Relaxed surfaces of Ba3Al9Au2Pd (P4/nmm)

Miller indices refer to the conventional cell with roughly a = 4.5 Å, c = 33.6 Å. A slab's termination, or an adsorbate's site, needn't be the most stable one. Unless it was free, the lattice is the bulk crystal's, which may come from another functional.

A (001) slab with Al2Au2Ba2 beyond the crystal's formula (Al20Au6Ba8Pd2), relaxed in r2SCAN:
36
Lattice="4.5097 0 0 0 4.5097 0 0 0 55.0474" pbc="T T F"
Ba 1.127 1.127 7.978
Au 3.382 3.382 9.41
Al 3.382 1.127 10.702
Al 1.127 3.382 10.702
Au 1.127 1.127 12.063
Ba 3.382 3.382 13.529
Al 1.127 1.127 14.739
Al 3.382 1.127 16.346
Al 1.127 3.382 16.346
Pd 3.382 3.382 17.603
Ba 1.127 1.127 19.118
Al 3.382 3.382 20.285
Al 3.382 1.127 21.896
Al 1.127 3.382 21.896
Au 1.127 1.127 23.26
Ba 3.382 3.382 24.716
Al 1.127 1.127 25.948
Al 3.382 1.127 27.524
Al 1.127 3.382 27.524
Al 3.382 3.382 29.1
Ba 1.127 1.127 30.331
Au 3.382 3.382 31.787
Al 3.382 1.127 33.151
Al 1.127 3.382 33.151
Al 1.127 1.127 34.762
Ba 3.382 3.382 35.93
Pd 1.127 1.127 37.444
Al 3.382 1.127 38.702
Al 1.127 3.382 38.702
Al 3.382 3.382 40.308
Ba 1.127 1.127 41.519
Au 3.382 3.382 42.984
Al 3.382 1.127 44.346
Al 1.127 3.382 44.346
Au 1.127 1.127 45.637
Ba 3.382 3.382 47.069

A (001) slab with Al10Au2Ba4 beyond the crystal's formula (Al28Au6Ba10Pd2), relaxed in r2SCAN:
46
Lattice="4.5097 0 0 0 4.5097 0 0 0 66.2336" pbc="T T F"
Ba 1.127 1.127 7.937
Al 3.382 3.382 9.132
Al 3.382 1.127 10.692
Al 1.127 3.382 10.692
Au 1.127 1.127 12.026
Ba 3.382 3.382 13.465
Al 1.127 1.127 14.696
Al 3.382 1.127 16.277
Al 1.127 3.382 16.277
Al 3.382 3.382 17.857
Ba 1.127 1.127 19.091
Au 3.382 3.382 20.544
Al 3.382 1.127 21.91
Al 1.127 3.382 21.91
Al 1.127 1.127 23.523
Ba 3.382 3.382 24.688
Pd 1.127 1.127 26.216
Al 3.382 1.127 27.472
Al 1.127 3.382 27.472
Al 3.382 3.382 29.073
Ba 1.127 1.127 30.302
Au 3.382 3.382 31.763
Al 3.382 1.127 33.117
Al 1.127 3.382 33.117
Au 1.127 1.127 34.471
Ba 3.382 3.382 35.932
Al 1.127 1.127 37.161
Al 3.382 1.127 38.761
Al 1.127 3.382 38.761
Pd 3.382 3.382 40.017
Ba 1.127 1.127 41.546
Al 3.382 3.382 42.711
Al 3.382 1.127 44.323
Al 1.127 3.382 44.323
Au 1.127 1.127 45.69
Ba 3.382 3.382 47.143
Al 1.127 1.127 48.377
Al 3.382 1.127 49.957
Al 1.127 3.382 49.957
Al 3.382 3.382 51.537
Ba 1.127 1.127 52.768
Au 3.382 3.382 54.207
Al 3.382 1.127 55.542
Al 1.127 3.382 55.542
Al 1.127 1.127 57.102
Ba 3.382 3.382 58.296

A (001) slab with Al4Ba2 beyond the crystal's formula (Al22Au4Ba8Pd2), relaxed in r2SCAN:
36
Lattice="4.5097 0 0 0 4.5097 0 0 0 55.0577" pbc="T T F"
Ba 3.382 3.382 7.977
Al 1.127 1.127 9.184
Al 3.382 1.127 10.736
Al 1.127 3.382 10.736
Al 3.382 3.382 12.294
Ba 1.127 1.127 13.502
Au 3.382 3.382 14.974
Al 3.382 1.127 16.334
Al 1.127 3.382 16.334
Al 1.127 1.127 17.946
Ba 3.382 3.382 19.108
Pd 1.127 1.127 20.639
Al 3.382 1.127 21.89
Al 1.127 3.382 21.89
Al 3.382 3.382 23.49
Ba 1.127 1.127 24.722
Au 3.382 3.382 26.177
Al 3.382 1.127 27.529
Al 1.127 3.382 27.529
Au 1.127 1.127 28.881
Ba 3.382 3.382 30.336
Al 1.127 1.127 31.567
Al 3.382 1.127 33.168
Al 1.127 3.382 33.168
Pd 3.382 3.382 34.419
Ba 1.127 1.127 35.95
Al 3.382 3.382 37.111
Al 3.382 1.127 38.723
Al 1.127 3.382 38.723
Au 1.127 1.127 40.083
Ba 3.382 3.382 41.556
Al 1.127 1.127 42.764
Al 3.382 1.127 44.322
Al 1.127 3.382 44.322
Al 3.382 3.382 45.874
Ba 1.127 1.127 47.081

A (001) slab with Al5Au2Ba3Pd beyond the crystal's formula (Al32Au8Ba12Pd4), relaxed in r2SCAN:
56
Lattice="4.5097 0 0 0 4.5097 0 0 0 77.4548" pbc="T T F"
Ba 1.127 1.127 7.909
Au 3.382 3.382 9.362
Al 3.382 1.127 10.679
Al 1.127 3.382 10.679
Al 1.127 1.127 12.287
Ba 3.382 3.382 13.501
Pd 1.127 1.127 14.991
Al 3.382 1.127 16.266
Al 1.127 3.382 16.266
Al 3.382 3.382 17.864
Ba 1.127 1.127 19.076
Au 3.382 3.382 20.549
Al 3.382 1.127 21.897
Al 1.127 3.382 21.897
Au 1.127 1.127 23.248
Ba 3.382 3.382 24.71
Al 1.127 1.127 25.938
Al 3.382 1.127 27.536
Al 1.127 3.382 27.536
Pd 3.382 3.382 28.79
Ba 1.127 1.127 30.321
Al 3.382 3.382 31.483
Al 3.382 1.127 33.095
Al 1.127 3.382 33.095
Au 1.127 1.127 34.462
Ba 3.382 3.382 35.916
Al 1.127 1.127 37.149
Al 3.382 1.127 38.727
Al 1.127 3.382 38.727
Al 3.382 3.382 40.306
Ba 1.127 1.127 41.539
Au 3.382 3.382 42.993
Al 3.382 1.127 44.359
Al 1.127 3.382 44.359
Al 1.127 1.127 45.972
Ba 3.382 3.382 47.134
Pd 1.127 1.127 48.664
Al 3.382 1.127 49.919
Al 1.127 3.382 49.919
Al 3.382 3.382 51.517
Ba 1.127 1.127 52.745
Au 3.382 3.382 54.207
Al 3.382 1.127 55.558
Al 1.127 3.382 55.558
Au 1.127 1.127 56.906
Ba 3.382 3.382 58.379
Al 1.127 1.127 59.591
Al 3.382 1.127 61.189
Al 1.127 3.382 61.189
Pd 3.382 3.382 62.463
Ba 1.127 1.127 63.954
Al 3.382 3.382 65.168
Al 3.382 1.127 66.776
Al 1.127 3.382 66.776
Au 1.127 1.127 68.093
Ba 3.382 3.382 69.546

A (001) slab with Al7Ba3Pd beyond the crystal's formula (Al34Au6Ba12Pd4), relaxed in r2SCAN:
56
Lattice="4.5097 0 0 0 4.5097 0 0 0 77.4651" pbc="T T F"
Ba 3.382 3.382 7.977
Al 1.127 1.127 9.197
Al 3.382 1.127 10.749
Al 1.127 3.382 10.749
Pd 3.382 3.382 11.989
Ba 1.127 1.127 13.486
Al 3.382 3.382 14.663
Al 3.382 1.127 16.278
Al 1.127 3.382 16.278
Au 1.127 1.127 17.643
Ba 3.382 3.382 19.099
Al 1.127 1.127 20.331
Al 3.382 1.127 21.909
Al 1.127 3.382 21.909
Al 3.382 3.382 23.487
Ba 1.127 1.127 24.721
Au 3.382 3.382 26.174
Al 3.382 1.127 27.54
Al 1.127 3.382 27.54
Al 1.127 1.127 29.152
Ba 3.382 3.382 30.314
Pd 1.127 1.127 31.843
Al 3.382 1.127 33.096
Al 1.127 3.382 33.096
Al 3.382 3.382 34.695
Ba 1.127 1.127 35.925
Au 3.382 3.382 37.381
Al 3.382 1.127 38.733
Al 1.127 3.382 38.733
Au 1.127 1.127 40.084
Ba 3.382 3.382 41.54
Al 1.127 1.127 42.77
Al 3.382 1.127 44.369
Al 1.127 3.382 44.369
Pd 3.382 3.382 45.622
Ba 1.127 1.127 47.151
Al 3.382 3.382 48.313
Al 3.382 1.127 49.925
Al 1.127 3.382 49.925
Au 1.127 1.127 51.291
Ba 3.382 3.382 52.744
Al 1.127 1.127 53.978
Al 3.382 1.127 55.556
Al 1.127 3.382 55.556
Al 3.382 3.382 57.134
Ba 1.127 1.127 58.366
Au 3.382 3.382 59.822
Al 3.382 1.127 61.187
Al 1.127 3.382 61.187
Al 1.127 1.127 62.802
Ba 3.382 3.382 63.979
Pd 1.127 1.127 65.476
Al 3.382 1.127 66.716
Al 1.127 3.382 66.716
Al 3.382 3.382 68.268
Ba 1.127 1.127 69.488
